Relaxed crystal structures

CoSi (P213), relaxed in PBEsol:
{"group": "P2_13", "cell": {"a": 4.386}, "sites": [["Co", "4a", 0.1457, 0.1457, 0.1457], ["Si", "4a", 0.8433, 0.8433, 0.8433]]}

Co2Si3 (P-3m1), relaxed in r2SCAN:
{"group": "P-3m1", "cell": {"a": 3.804, "c": 4.613}, "sites": [["Co", "2d", "1/3", "2/3", 0.1572], ["Si", "2d", "1/3", "2/3", 0.6455], ["Si", "1a", 0, 0, 0]]}

CoSi (P21/c), no spin, relaxed in r2SCAN:
{"group": "P2_1/c", "cell": {"a": 4.365, "b": 4.349, "c": 8.88, "beta": 90.75}, "sites": [["Co", "4e", 0.3535, 0.2446, 0.0513], ["Si", "4e", 0.1509, 0.7548, 0.0428], ["Co", "4e", 0.8516, 0.4608, 0.1993], ["Si", "4e", 0.6556, 0.9506, 0.2049]]}

HfCo2Be (Fm-3m), relaxed in r2SCAN:
{"group": "Fm-3m", "cell": {"a": 5.814}, "sites": [["Co", "8c", 0.25, 0.25, 0.25], ["Hf", "4a", 0, 0, 0], ["Be", "4b", 0.5, 0.5, 0.5]]}

ScCo2Ga (Fm-3m), no spin, relaxed in r2SCAN:
{"group": "Fm-3m", "cell": {"a": 5.906}, "sites": [["Co", "8c", 0.25, 0.25, 0.25], ["Sc", "4a", 0, 0, 0], ["Ga", "4b", 0.5, 0.5, 0.5]]}

ScTiFeCo3GaAl (R3m), relaxed in r2SCAN:
{"group": "R3m", "cell": {"a": 4.178, "c": 20.654}, "sites": [["Ti", "3a", 0, 0, 0], ["Co", "3a", 0, 0, 0.1216], ["Ga", "3a", 0, 0, 0.2504], ["Fe", "3a", 0, 0, 0.3754], ["Sc", "3a", 0, 0, 0.5037], ["Co", "3a", 0, 0, 0.6298], ["Al", "3a", 0, 0, 0.7517], ["Co", "3a", 0, 0, 0.8793]]}

TiCo2Be (R-3m), relaxed in r2SCAN:
{"group": "R-3m", "cell": {"a": 4.668, "c": 21.756}, "sites": [["Ti", "3a", 0, 0, 0], ["Ti", "6c", 0, 0, 0.1395], ["Be", "3b", 0, 0, 0.5], ["Be", "6c", 0, 0, 0.3333], ["Co", "18h", 0.501, 0.499, 0.0827]]}

TiCo2Be (P4/mmm), relaxed in r2SCAN:
{"group": "P4/mmm", "cell": {"a": 2.869, "c": 5.333}, "sites": [["Ti", "1a", 0, 0, 0], ["Be", "1b", 0, 0, 0.5], ["Co", "2h", 0.5, 0.5, 0.272]]}
